Relaxed point defects in Ca3In2P4 (Pnnm)

Each is one defect in a periodic cell, named by the atoms that it adds and removes. Nearby atoms may have rearranged, and its site needn't be the most stable one. Unless it was free, the lattice is the bulk crystal's, which may come from another functional.

One interstitial Ca atom (Ca25In16P32, charge +1, atomic moments summing to 0.4 μB), relaxed in r2SCAN:
73
Lattice="-6.5208 0 8.3769 -6.5208 0 -8.3769 0 -15.8041 0" pbc="T T T"
P -8.142 -14.708 -6.273
Ca -5.022 -10.98 -6.298
Ca -8.027 -4.857 -6.317
P -7.953 -2.765 -4.313
Ca -6.518 -15.802 -4.192
Ca -8.199 -12.681 -4.201
In -7.408 -9.289 -4.192
P -4.87 -8.991 -4.193
P -8.167 -6.812 -4.19
In -5.629 -6.513 -4.191
Ca -4.838 -3.12 -4.182
P -5.082 -13.037 -4.07
In -10.727 -14.28 -2.354
In -8.828 -1.522 -2.355
P -8.173 -14.758 -2.129
In -4.152 -14.401 -2.069
Ca -5.012 -10.946 -2.066
P -8.231 -10.603 -2.096
P -1.706 -10.615 -2.095
Ca -9.779 -7.901 -2.101
Ca -3.259 -7.901 -2.104
P -11.327 -5.199 -2.096
P -4.812 -5.186 -2.095
Ca -8.017 -4.822 -2.085
In -2.363 -1.401 -2.067
P -4.895 -1.093 -2.11
P -11.382 -1.043 -2.129
Ca -0.075 -15.801 -0.003
P -11.384 -13.203 -0.002
P -5.002 -13.096 -0.003
Ca -8.214 -12.66 -0.002
Ca -1.785 -12.706 -0.003
In -7.417 -9.278 -0.002
In -0.886 -9.308 -0.002
P -11.385 -9.003 -0.003
P -4.874 -8.963 -0.003
P -8.174 -6.8 -0.003
P -1.645 -6.84 -0.003
In -12.143 -6.525 -0.002
In -5.631 -6.494 -0.003
Ca -11.346 -3.142 -0.003
Ca -4.738 -3.096 -0.003
P -1.512 -2.707 -0.003
P -8.17 -2.599 -0.002
Ca -9.778 0 -0.002
Ca -6.439 0.001 -0.003
P -8.173 -14.759 2.124
In -4.153 -14.401 2.063
Ca -5.012 -10.946 2.061
P -8.232 -10.603 2.092
P -1.706 -10.615 2.089
Ca -9.779 -7.901 2.095
Ca -3.259 -7.901 2.099
P -11.326 -5.199 2.091
P -4.812 -5.186 2.089
Ca -8.016 -4.823 2.079
In -2.363 -1.401 2.062
P -4.895 -1.093 2.104
P -11.383 -1.043 2.124
In -10.727 -14.281 2.349
In -8.828 -1.522 2.35
P -5.082 -13.037 4.065
Ca -8.2 -12.682 4.196
In -7.409 -9.289 4.186
P -4.87 -8.99 4.187
P -8.168 -6.812 4.184
In -5.63 -6.513 4.185
Ca -4.838 -3.12 4.177
Ca -6.518 0.001 4.187
P -7.954 -2.765 4.308
P -8.141 -14.709 6.268
Ca -5.022 -10.98 6.292
Ca -8.028 -4.857 6.311

One interstitial In atom (Ca24In17P32, charge +3), loosely relaxed in r2SCAN:
73
Lattice="-6.5208 0 8.3769 -6.5208 0 -8.3769 0 -15.8041 0" pbc="T T T"
P -8.08 -14.718 -6.28
Ca -8.037 -4.784 -6.267
Ca -5.502 -11.054 -6.072
P -4.924 -13.107 -4.176
In -7.517 -9.225 -4.166
P -4.964 -8.987 -4.191
In -5.681 -6.479 -4.193
Ca -4.752 -3.072 -4.21
P -8.028 -2.72 -4.185
Ca -6.478 0.001 -4.192
Ca -8.369 -12.779 -4.148
P -8.223 -6.783 -4.148
P -1.84 -10.623 -2.157
Ca -3.314 -7.799 -2.153
P -8.085 -14.751 -2.077
In -4.11 -14.461 -2.099
In -10.61 -14.389 -2.079
Ca -4.875 -10.982 -2.099
Ca -9.862 -7.852 -2.075
P -11.333 -5.206 -2.094
P -4.805 -5.179 -2.114
Ca -7.983 -4.79 -2.075
In -8.868 -1.416 -2.109
In -2.328 -1.407 -2.116
P -4.866 -1.109 -2.105
P -11.395 -1.044 -2.075
P -8.114 -10.658 -1.955
P -4.783 -13.078 -0.001
P -11.448 -12.93 -0.001
Ca -7.605 -12.909 -0.001
Ca -1.819 -12.778 -0.002
In -9.861 -10.838 -0.002
In -1.122 -9.337 -0.002
In -7.17 -9.159 -0.001
P -11.576 -9.024 -0.002
P -4.704 -8.938 -0.001
P -8.164 -6.822 -0.001
P -1.649 -6.832 -0.002
In -12.207 -6.397 -0.002
In -5.59 -6.447 -0.001
Ca -11.217 -3.066 -0.002
Ca -4.651 -3.103 -0.001
P -8.067 -2.729 -0.002
P -1.517 -2.718 -0.001
Ca -6.508 -0.202 -0.001
Ca -0.038 -0.101 -0.002
P -8.114 -10.658 1.952
P -8.085 -14.751 2.074
In -4.11 -14.46 2.097
In -10.61 -14.389 2.076
Ca -4.874 -10.982 2.096
Ca -9.862 -7.852 2.072
P -11.333 -5.206 2.091
P -4.806 -5.18 2.112
Ca -7.984 -4.79 2.072
In -8.868 -1.416 2.106
In -2.328 -1.407 2.114
P -4.866 -1.108 2.103
P -11.394 -1.044 2.072
P -1.839 -10.623 2.154
Ca -3.314 -7.799 2.15
Ca -8.371 -12.779 4.145
P -8.223 -6.783 4.145
Ca -6.478 -15.802 4.189
P -4.923 -13.106 4.173
In -7.517 -9.225 4.163
P -4.964 -8.987 4.188
In -5.681 -6.479 4.19
Ca -4.751 -3.072 4.208
P -8.029 -2.719 4.183
Ca -5.503 -11.054 6.069
P -8.081 -14.718 6.277
Ca -8.038 -4.784 6.264

One interstitial In atom (Ca24In17P32, charge +1), relaxed in r2SCAN:
73
Lattice="-6.5208 0 8.3769 -6.5208 0 -8.3769 0 -15.8041 0" pbc="T T T"
Ca -8.005 -4.786 -6.273
P -4.942 -1.067 -6.287
P -8.164 -14.731 -6.234
Ca -5.435 -11.047 -6.134
Ca -6.541 -15.801 -4.174
P -4.988 -13.105 -4.191
In -7.384 -9.218 -4.181
P -4.831 -8.96 -4.239
P -8.143 -6.767 -4.165
In -5.601 -6.479 -4.207
Ca -4.756 -3.076 -4.209
P -8.078 -2.71 -4.176
Ca -8.37 -12.727 -4.127
In -4.168 -14.445 -2.124
Ca -4.897 -10.937 -2.137
P -8.024 -10.58 -2.078
P -1.79 -10.593 -2.139
Ca -9.744 -7.914 -2.067
Ca -3.243 -7.827 -2.148
P -11.285 -5.192 -2.081
P -4.762 -5.173 -2.11
Ca -7.987 -4.789 -2.082
In -8.938 -1.393 -2.105
In -2.383 -1.403 -2.125
P -4.925 -1.111 -2.097
P -8.171 -14.723 -2.049
In -10.721 -14.372 -2.011
P -11.927 -13.199 -0.001
P -4.762 -13.048 -0.002
Ca -7.531 -12.845 0
Ca -1.81 -12.79 -0.002
In -9.842 -11.115 -0.002
In -1.012 -9.323 -0.001
In -7.206 -9.201 -0.002
P -11.47 -9.048 -0.002
P -4.715 -8.933 -0.001
P -8.111 -6.801 -0.001
P -1.609 -6.82 -0.002
In -12.141 -6.455 -0.002
In -5.555 -6.461 -0.001
Ca -11.262 -3.064 -0.002
Ca -4.659 -3.106 -0.001
P -8.124 -2.715 -0.001
P -1.583 -2.716 -0.001
Ca -6.572 -0.199 -0.001
Ca -0.103 -0.065 -0.002
P -8.171 -14.723 2.047
In -10.721 -14.372 2.008
In -4.168 -14.445 2.121
Ca -4.896 -10.937 2.134
P -8.023 -10.58 2.075
P -1.79 -10.593 2.136
Ca -9.745 -7.913 2.064
Ca -3.242 -7.826 2.145
P -11.285 -5.193 2.078
P -4.762 -5.173 2.108
Ca -7.987 -4.789 2.079
In -8.938 -1.393 2.103
In -2.383 -1.403 2.122
P -4.925 -1.111 2.095
Ca -8.371 -12.727 4.124
Ca -6.541 -15.801 4.171
P -4.988 -13.106 4.188
In -7.384 -9.218 4.178
P -4.83 -8.96 4.236
P -8.143 -6.768 4.162
In -5.602 -6.479 4.204
Ca -4.756 -3.076 4.206
P -8.079 -2.71 4.173
Ca -5.436 -11.047 6.131
P -8.164 -14.731 6.231
Ca -8.005 -4.786 6.27
P -4.941 -1.067 6.285

One interstitial In atom (Ca24In17P32, charge +2, atomic moments summing to 0.5 μB), relaxed in r2SCAN:
73
Lattice="-6.5208 0 8.3769 -6.5208 0 -8.3769 0 -15.8041 0" pbc="T T T"
P -8.11 -14.723 -6.258
Ca -8.018 -4.785 -6.27
P -4.901 -1.058 -6.293
Ca -5.475 -11.047 -6.088
Ca -6.503 -15.799 -4.177
P -4.951 -13.109 -4.178
In -7.458 -9.225 -4.171
P -4.901 -8.971 -4.215
P -8.189 -6.776 -4.158
In -5.647 -6.48 -4.201
Ca -4.753 -3.073 -4.208
P -8.041 -2.714 -4.179
Ca -8.372 -12.753 -4.136
P -8.126 -14.734 -2.06
In -4.125 -14.451 -2.108
In -10.663 -14.384 -2.052
Ca -4.888 -10.957 -2.118
P -1.822 -10.608 -2.147
Ca -9.808 -7.888 -2.07
Ca -3.285 -7.809 -2.148
P -11.312 -5.203 -2.086
P -4.792 -5.176 -2.112
Ca -7.987 -4.793 -2.079
In -8.895 -1.405 -2.105
In -2.341 -1.404 -2.12
P -4.882 -1.108 -2.1
P -8.086 -10.619 -2.023
P -11.717 -13.078 -0.002
P -4.769 -13.062 -0.002
Ca -7.565 -12.863 -0.001
Ca -1.798 -12.778 -0.002
In -9.869 -10.999 -0.002
In -1.073 -9.331 -0.002
In -7.205 -9.184 -0.001
P -11.53 -9.052 -0.001
P -4.727 -8.935 -0.002
P -8.148 -6.811 -0.001
P -1.633 -6.825 -0.002
In -5.586 -6.454 -0.001
In -12.178 -6.431 -0.001
Ca -11.243 -3.064 -0.001
Ca -4.653 -3.102 -0.001
P -8.084 -2.721 -0.002
P -1.534 -2.712 -0.001
Ca -6.525 -0.189 -0.001
Ca -0.046 -0.065 -0.001
In -10.663 -14.384 2.05
P -8.086 -10.62 2.02
P -8.126 -14.733 2.057
In -4.125 -14.451 2.105
Ca -4.888 -10.957 2.115
P -1.822 -10.609 2.143
Ca -9.808 -7.888 2.067
Ca -3.286 -7.809 2.144
P -11.312 -5.203 2.083
P -4.792 -5.176 2.109
Ca -7.986 -4.792 2.076
In -8.895 -1.405 2.102
In -2.341 -1.404 2.118
P -4.882 -1.107 2.098
Ca -8.371 -12.753 4.134
Ca -6.503 -15.798 4.175
P -4.951 -13.108 4.175
In -7.458 -9.224 4.167
P -4.901 -8.971 4.211
P -8.189 -6.776 4.155
In -5.647 -6.48 4.198
Ca -4.753 -3.073 4.206
P -8.042 -2.713 4.175
Ca -5.475 -11.047 6.085
P -8.109 -14.723 6.256
Ca -8.018 -4.785 6.266
P -4.901 -1.058 6.291

P in place of one Ca atom (Ca23In16P33, charge +1), loosely relaxed in r2SCAN:
72
Lattice="-6.5208 0 8.3769 -6.5208 0 -8.3769 0 -15.8041 0" pbc="T T T"
P -8.134 -14.718 -6.26
Ca -5.011 -10.941 -6.259
Ca -7.96 -4.815 -6.25
Ca -6.576 -15.766 -4.165
P -5.037 -13.097 -4.197
Ca -8.302 -12.707 -4.196
In -7.4 -9.308 -4.204
P -4.857 -8.974 -4.168
P -8.153 -6.814 -4.201
In -5.613 -6.515 -4.155
Ca -4.769 -3.11 -4.174
P -8.152 -2.69 -4.166
P -8.233 -14.726 -2.081
In -4.128 -14.365 -2.099
Ca -5.004 -10.991 -2.078
P -8.238 -10.593 -2.106
P -1.703 -10.613 -2.082
Ca -9.762 -7.914 -2.106
Ca -3.237 -7.905 -2.081
P -11.328 -5.195 -2.121
P -4.8 -5.158 -2.074
Ca -8.04 -4.845 -2.131
In -2.362 -1.331 -2.093
P -4.91 -1.082 -2.104
In -10.784 -14.338 -2.03
In -8.901 -1.378 -2.044
Ca -6.507 -15.683 -0.002
P -5.042 -13.109 -0.001
P -11.411 -12.915 -0.004
Ca -1.427 -12.875 -0.003
Ca -8.324 -12.671 -0.002
In -7.413 -9.296 -0.002
In -0.885 -9.295 -0.003
P -11.386 -8.966 -0.003
P -4.872 -8.977 -0.003
P -8.172 -6.804 -0.002
P -1.638 -6.766 -0.003
In -12.143 -6.518 -0.002
In -5.633 -6.512 -0.002
Ca -11.069 -3.291 -0.002
Ca -5.092 -3.076 -0.003
P -8.098 -2.746 -0.003
P -1.164 -2.507 -0.002
P -12.77 -0.75 0
P -11.559 -1.039 1.9
In -10.785 -14.337 2.024
In -8.898 -1.378 2.039
P -8.233 -14.725 2.078
In -4.127 -14.365 2.096
Ca -5.005 -10.991 2.074
P -8.238 -10.593 2.101
P -1.702 -10.613 2.077
Ca -9.763 -7.915 2.101
Ca -3.237 -7.906 2.076
P -11.328 -5.195 2.117
P -4.801 -5.157 2.069
Ca -8.04 -4.845 2.125
In -2.363 -1.332 2.088
P -4.91 -1.082 2.099
In -5.612 -6.515 4.149
Ca -6.572 -15.761 4.161
P -5.037 -13.096 4.193
Ca -8.306 -12.706 4.191
In -7.4 -9.309 4.199
P -4.858 -8.973 4.163
P -8.152 -6.815 4.196
Ca -4.773 -3.108 4.17
P -8.151 -2.69 4.161
Ca -7.959 -4.816 6.245
P -8.136 -14.717 6.253
Ca -5.009 -10.94 6.253
P -5.039 -1.039 6.475

P in place of one Ca atom (Ca23In16P33, charge -1), loosely relaxed in r2SCAN:
72
Lattice="-6.5208 0 8.3769 -6.5208 0 -8.3769 0 -15.8041 0" pbc="T T T"
Ca -4.95 -11 -6.296
Ca -8.079 -4.871 -6.267
P -4.922 -13.109 -4.218
Ca -8.274 -12.749 -4.221
In -7.408 -9.282 -4.175
P -4.873 -8.978 -4.209
P -8.178 -6.821 -4.175
In -5.636 -6.488 -4.207
Ca -4.743 -3.079 -4.211
P -8.015 -2.764 -4.21
Ca -6.475 -0.038 -4.245
P -8.084 -14.773 -2.162
Ca -5.109 -10.986 -2.155
In -4.197 -14.419 -2.085
P -8.22 -10.623 -2.12
P -1.708 -10.589 -2.122
Ca -9.789 -7.879 -2.088
Ca -3.267 -7.937 -2.099
P -11.338 -5.17 -2.078
P -4.801 -5.218 -2.102
Ca -8.029 -4.803 -2.076
In -8.885 -1.449 -2.114
P -11.388 -1.075 -2.086
P -4.868 -1.092 -2.102
In -10.658 -14.443 -1.977
In -2.31 -1.483 -2.032
P -1.616 -14.823 -1.906
P -0.521 -14.499 0
P -5.069 -13.074 0
P -10.965 -12.843 0
Ca -8.116 -12.771 0
Ca -2.227 -12.407 0
In -7.431 -9.318 0
In -0.857 -9.307 0
P -11.376 -8.966 0
P -4.882 -9.028 0
P -1.656 -6.862 0
P -8.155 -6.831 0
In -12.158 -6.486 0
In -5.615 -6.525 0
Ca -4.784 -3.108 0
Ca -11.709 -2.897 0
P -1.7 -2.928 0.001
P -7.966 -2.707 -0.001
Ca -6.538 -0.083 0
P -1.616 -14.824 1.906
In -10.659 -14.443 1.978
In -2.31 -1.483 2.034
In -4.196 -14.419 2.085
P -8.22 -10.623 2.12
P -1.709 -10.589 2.122
Ca -9.789 -7.878 2.088
Ca -3.267 -7.937 2.1
P -11.338 -5.17 2.078
P -4.801 -5.217 2.102
Ca -8.029 -4.802 2.076
In -8.885 -1.448 2.114
P -11.388 -1.075 2.087
P -4.868 -1.091 2.102
P -8.083 -14.773 2.163
Ca -5.109 -10.986 2.155
P -4.922 -13.108 4.218
Ca -8.274 -12.748 4.221
In -7.408 -9.282 4.174
P -4.873 -8.978 4.209
P -8.178 -6.821 4.175
In -5.636 -6.488 4.207
Ca -4.744 -3.079 4.211
P -8.015 -2.763 4.211
Ca -6.475 -0.037 4.245
Ca -4.95 -11.001 6.296
Ca -8.079 -4.87 6.268

P in place of one Ca atom (Ca23In16P33, charge -3), loosely relaxed in r2SCAN:
72
Lattice="-6.5208 0 8.3769 -6.5208 0 -8.3769 0 -15.8041 0" pbc="T T T"
P -8.09 -14.792 -6.295
Ca -5.098 -11.015 -6.29
Ca -8.019 -4.813 -6.32
Ca -6.425 -0.009 -4.256
P -4.932 -13.123 -4.229
Ca -8.274 -12.799 -4.169
In -7.502 -9.292 -4.194
P -4.958 -9.003 -4.172
P -8.242 -6.799 -4.243
In -5.694 -6.52 -4.192
Ca -4.66 -3.072 -4.246
P -8.024 -2.774 -4.25
P -8.081 -14.8 -2.154
In -4.056 -14.454 -2.171
P -8.346 -10.607 -2.19
In -8.842 -1.428 -2.176
Ca -3.342 -7.973 -2.071
Ca -9.827 -7.935 -2.14
P -11.363 -5.215 -2.118
P -4.865 -5.229 -2.099
Ca -8.066 -4.846 -2.133
In -2.325 -1.455 -2.134
P -4.883 -1.11 -2.113
In -10.576 -14.39 -2.024
Ca -5.258 -11.108 -2.044
P -1.746 -10.611 -2.046
P -4.678 -13.16 -0.061
Ca -1.701 -12.817 -0.05
P -8.087 -2.834 -0.088
Ca -6.546 -15.628 0.006
P -11.691 -13.133 -0.04
In -7.571 -9.477 0.003
In -0.924 -9.334 0.009
P -11.442 -8.987 -0.021
P -5.005 -9.039 0.01
P -8.25 -6.881 -0.025
P -1.699 -6.852 0.004
In -5.738 -6.563 -0.023
In -12.194 -6.515 -0.035
Ca -4.91 -3.089 -0.047
Ca -11.142 -3.049 -0.019
P -1.525 -2.741 -0.009
Ca -12.993 -0.044 -0.009
P -7.362 -12.03 1.36
In -10.475 -14.314 1.92
P -7.927 -14.16 1.939
P -11.235 -1.024 2.047
In -4.095 -14.456 2.078
Ca -4.793 -11.082 2.066
P -1.726 -10.653 2.089
Ca -9.874 -7.866 2.101
Ca -3.348 -7.893 2.066
P -11.382 -5.211 2.073
P -4.892 -5.222 2.063
Ca -8.083 -4.835 2.057
In -2.377 -1.449 2.078
In -8.604 -1.294 2.096
P -4.915 -1.129 2.052
P -8.682 -10.447 2.248
Ca -6.512 -15.71 4.057
P -4.865 -13.125 4.198
Ca -8.261 -12.597 4.203
In -7.501 -9.284 4.237
P -4.963 -9.006 4.153
P -8.252 -6.811 4.223
In -5.711 -6.518 4.172
Ca -4.892 -3.092 4.183
P -8.089 -2.899 4.235
P -8.055 -14.791 6.196
P -4.882 -1.083 6.224
Ca -4.953 -11.038 6.28
Ca -8.071 -4.855 6.312

P in place of one Ca atom (Ca23In16P33, charge -5), loosely relaxed in r2SCAN:
72
Lattice="-6.5208 0 8.3769 -6.5208 0 -8.3769 0 -15.8041 0" pbc="T T T"
Ca -8.031 -4.88 -6.372
Ca -4.955 -11.02 -6.292
P -8.048 -14.803 -6.184
In -7.47 -9.235 -4.275
P -8.248 -6.775 -4.292
P -8.094 -2.971 -4.301
P -4.866 -13.142 -4.194
Ca -8.455 -12.587 -4.241
In -5.69 -6.54 -4.172
Ca -4.688 -3.1 -4.224
Ca -6.405 -15.704 -4.118
P -4.949 -9.032 -4.136
P -8.497 -10.407 -2.311
Ca -9.835 -7.877 -2.189
In -8.538 -1.303 -2.216
In -4.048 -14.496 -2.108
P -4.874 -5.28 -2.053
P -11.367 -5.213 -2.094
Ca -8.043 -4.849 -2.115
In -2.314 -1.484 -2.12
P -4.876 -1.158 -2.073
P -11.224 -1.017 -2.126
P -1.595 -10.647 -2.038
Ca -3.358 -8.097 -2.032
In -10.424 -14.336 -1.927
Ca -5.735 -11.395 -1.884
P -7.89 -13.877 -1.702
Ca -6.611 -15.723 0
P -11.733 -13.162 0
P -4.481 -13.172 0
Ca -1.63 -12.78 0
P -8.023 -12.419 -0.001
In -7.701 -9.466 0
In -0.811 -9.347 -0.001
P -5.074 -9.176 0
P -11.343 -8.969 0
P -8.278 -6.861 0
P -1.678 -6.919 0
In -5.76 -6.66 0
In -12.155 -6.519 0
Ca -4.96 -3.139 0.001
Ca -11.012 -3.009 0
P -8.053 -2.872 0
P -1.462 -2.721 0
Ca -12.95 -0.052 0
P -7.89 -13.877 1.702
In -10.424 -14.336 1.927
Ca -5.734 -11.395 1.883
P -1.595 -10.647 2.038
Ca -3.358 -8.097 2.032
In -4.048 -14.496 2.108
P -4.874 -5.28 2.053
P -11.367 -5.213 2.094
Ca -8.043 -4.848 2.116
In -2.313 -1.484 2.121
P -4.875 -1.157 2.073
P -11.224 -1.017 2.126
Ca -9.835 -7.877 2.189
In -8.538 -1.302 2.216
P -8.496 -10.407 2.31
Ca -6.405 -15.705 4.119
P -4.949 -9.032 4.135
P -4.865 -13.142 4.194
Ca -8.455 -12.587 4.241
In -5.69 -6.54 4.172
Ca -4.687 -3.1 4.224
In -7.47 -9.235 4.274
P -8.248 -6.775 4.292
P -8.094 -2.97 4.301
P -8.049 -14.803 6.185
Ca -4.955 -11.02 6.292
Ca -8.03 -4.88 6.372

P in place of one Ca atom (Ca23In16P33, charge -2, atomic moments summing to 0.5 μB), loosely relaxed in r2SCAN:
72
Lattice="-6.5208 0 8.3769 -6.5208 0 -8.3769 0 -15.8041 0" pbc="T T T"
P -8.077 -14.777 -6.288
Ca -5.1 -11.006 -6.297
Ca -8.024 -4.822 -6.321
Ca -6.437 -15.793 -4.229
P -4.934 -13.11 -4.217
Ca -8.275 -12.777 -4.163
In -7.497 -9.287 -4.192
P -4.949 -9.003 -4.183
P -8.239 -6.792 -4.237
In -5.692 -6.523 -4.199
Ca -4.725 -3.081 -4.232
P -8.028 -2.765 -4.244
In -4.043 -14.443 -2.171
P -8.334 -10.599 -2.178
In -8.836 -1.4 -2.174
P -8.081 -14.775 -2.14
Ca -5.226 -11.089 -2.056
P -1.758 -10.609 -2.064
Ca -3.339 -7.973 -2.082
Ca -9.834 -7.919 -2.143
P -11.379 -5.205 -2.122
P -4.866 -5.218 -2.105
Ca -8.058 -4.831 -2.127
In -2.333 -1.437 -2.122
P -4.88 -1.104 -2.112
In -10.573 -14.379 -2.01
P -4.692 -13.164 -0.054
P -8.062 -2.77 -0.06
Ca -6.5 -15.598 -0.028
P -11.687 -13.133 -0.029
Ca -1.704 -12.799 -0.039
In -7.571 -9.412 -0.027
In -0.93 -9.328 -0.002
P -11.446 -8.983 -0.023
P -5.01 -9.042 0.01
P -8.251 -6.846 -0.027
P -1.706 -6.843 -0.011
In -5.727 -6.555 -0.025
In -12.201 -6.515 -0.035
Ca -11.205 -3.065 -0.029
Ca -4.875 -3.081 -0.037
P -1.517 -2.738 -0.015
Ca -12.996 -0.03 -0.017
P -7.388 -12.219 1.327
In -10.545 -14.305 1.959
P -8.003 -14.337 2.031
In -4.079 -14.443 2.095
Ca -4.851 -11.089 2.074
P -1.741 -10.64 2.089
P -8.608 -10.519 2.148
Ca -9.872 -7.881 2.092
Ca -3.341 -7.903 2.067
P -11.38 -5.207 2.071
P -4.888 -5.218 2.062
Ca -8.06 -4.84 2.061
In -8.729 -1.372 2.063
In -2.36 -1.432 2.075
P -4.904 -1.107 2.05
P -11.272 -1.029 2.061
Ca -6.48 -15.758 4.115
P -4.887 -13.13 4.209
Ca -8.188 -12.639 4.228
In -7.496 -9.31 4.204
P -4.958 -9.01 4.154
P -8.247 -6.822 4.199
In -5.705 -6.525 4.166
Ca -4.821 -3.091 4.172
P -8.049 -2.8 4.191
P -8.047 -14.786 6.218
P -4.867 -1.085 6.242
Ca -4.935 -11.027 6.289
Ca -8.065 -4.845 6.285

P in place of one Ca atom (Ca23In16P33, charge -4, atomic moments summing to 0.5 μB), loosely relaxed in r2SCAN:
72
Lattice="-6.5208 0 8.3769 -6.5208 0 -8.3769 0 -15.8041 0" pbc="T T T"
Ca -4.975 -11.003 -6.284
Ca -8.025 -4.869 -6.345
P -8.033 -14.791 -6.18
P -8.243 -6.783 -4.277
P -8.048 -2.897 -4.269
P -4.881 -13.133 -4.184
Ca -8.453 -12.593 -4.241
In -7.463 -9.244 -4.237
In -5.683 -6.541 -4.174
Ca -4.694 -3.099 -4.218
Ca -6.419 -15.715 -4.096
P -4.94 -9.03 -4.134
P -8.476 -10.441 -2.256
Ca -9.842 -7.877 -2.18
In -8.594 -1.323 -2.153
In -4.03 -14.496 -2.117
P -1.604 -10.627 -2.054
P -4.87 -5.268 -2.06
P -11.367 -5.208 -2.096
Ca -8.034 -4.853 -2.123
In -2.299 -1.469 -2.116
P -4.863 -1.155 -2.072
P -11.233 -1.019 -2.132
Ca -3.346 -8.091 -2.037
In -10.498 -14.327 -1.945
Ca -5.706 -11.4 -1.872
P -7.952 -14 -1.749
Ca -6.551 -15.69 0
P -4.462 -13.185 0
P -11.742 -13.143 0
Ca -1.627 -12.764 0
P -7.981 -12.583 0
In -7.675 -9.408 0
In -0.821 -9.329 0
P -5.065 -9.17 0
P -11.349 -8.965 0
P -1.683 -6.893 0
P -8.271 -6.835 0
In -5.742 -6.645 -0.001
In -12.162 -6.514 0
Ca -4.929 -3.135 0
Ca -11.069 -3.024 0
P -8.067 -2.859 0
P -1.446 -2.72 0
Ca -12.956 -0.04 0
P -7.952 -14 1.748
In -10.498 -14.327 1.945
Ca -5.706 -11.4 1.871
Ca -3.346 -8.091 2.037
In -4.03 -14.496 2.117
P -1.605 -10.626 2.054
P -4.871 -5.268 2.059
P -11.367 -5.208 2.096
Ca -8.034 -4.853 2.123
In -2.299 -1.469 2.116
P -4.863 -1.155 2.073
P -11.233 -1.019 2.132
Ca -9.842 -7.877 2.18
In -8.594 -1.323 2.153
P -8.476 -10.442 2.255
Ca -6.419 -15.715 4.096
P -4.941 -9.03 4.134
P -4.881 -13.134 4.184
Ca -8.453 -12.593 4.241
In -7.463 -9.244 4.236
In -5.683 -6.541 4.174
Ca -4.694 -3.099 4.217
P -8.243 -6.783 4.276
P -8.048 -2.897 4.269
P -8.033 -14.791 6.18
Ca -4.975 -11.003 6.284
Ca -8.025 -4.869 6.345

P in place of one In atom (Ca24In15P33, charge +2), relaxed in r2SCAN:
72
Lattice="-6.5208 0 8.3769 -6.5208 0 -8.3769 0 -15.8041 0" pbc="T T T"
Ca -5.013 -10.959 -6.286
Ca -8.029 -4.815 -6.284
P -4.78 -13.34 -4.545
Ca -8.46 -12.698 -4.217
In -7.411 -9.294 -4.203
P -4.864 -8.996 -4.189
P -8.156 -6.815 -4.196
In -5.622 -6.496 -4.192
Ca -4.73 -3.091 -4.165
P -8.053 -2.678 -4.216
Ca -6.575 -0.002 -4.216
In -4.136 -14.455 -2.163
P -8.121 -14.689 -2.122
Ca -5.038 -10.924 -2.069
P -8.213 -10.629 -2.109
P -1.691 -10.628 -2.084
Ca -9.773 -7.883 -2.101
Ca -3.252 -7.884 -2.091
P -11.316 -5.187 -2.093
P -4.795 -5.187 -2.098
Ca -8.01 -4.824 -2.113
In -8.894 -1.385 -2.13
In -2.374 -1.385 -2.062
P -4.922 -1.095 -2.112
In -10.656 -14.454 -2.029
P -5.035 -13.109 -0.056
Ca -8.209 -12.674 -0.023
Ca -1.942 -12.698 0.023
In -7.415 -9.283 -0.005
In -0.891 -9.294 0.01
P -11.385 -8.996 -0.005
P -4.87 -8.984 -0.003
P -8.163 -6.81 -0.009
P -1.634 -6.815 0.003
In -12.142 -6.496 0.002
In -5.625 -6.499 -0.004
Ca -11.252 -3.09 -0.026
Ca -4.773 -3.102 -0.004
P -8.066 -2.707 -0.031
P -1.531 -2.678 0.025
Ca -6.551 -0.012 -0.047
Ca -0.054 -0.001 0.024
P -11.3 -13.342 0.353
P -8.362 -14.716 2.092
P -1.68 -14.698 2.092
P -10.543 -14.537 2.093
In -4.213 -14.426 2.092
Ca -5.058 -10.953 2.093
P -8.216 -10.611 2.093
P -1.717 -10.618 2.092
Ca -9.765 -7.898 2.092
Ca -3.257 -7.893 2.092
P -11.318 -5.153 2.093
P -4.805 -5.186 2.092
Ca -7.995 -4.846 2.092
In -8.801 -1.495 2.092
In -2.436 -1.38 2.093
P -4.996 -1.083 2.093
P -11.292 -0.813 2.092
P -5.034 -13.111 4.24
Ca -8.211 -12.674 4.208
In -7.414 -9.283 4.189
P -4.869 -8.983 4.188
P -8.163 -6.81 4.193
In -5.624 -6.499 4.189
Ca -4.773 -3.101 4.19
P -8.067 -2.706 4.214
Ca -6.55 -0.011 4.233
P -8.122 -14.689 6.307
Ca -5.035 -10.927 6.252
Ca -8.01 -4.824 6.298
P -4.922 -1.093 6.297
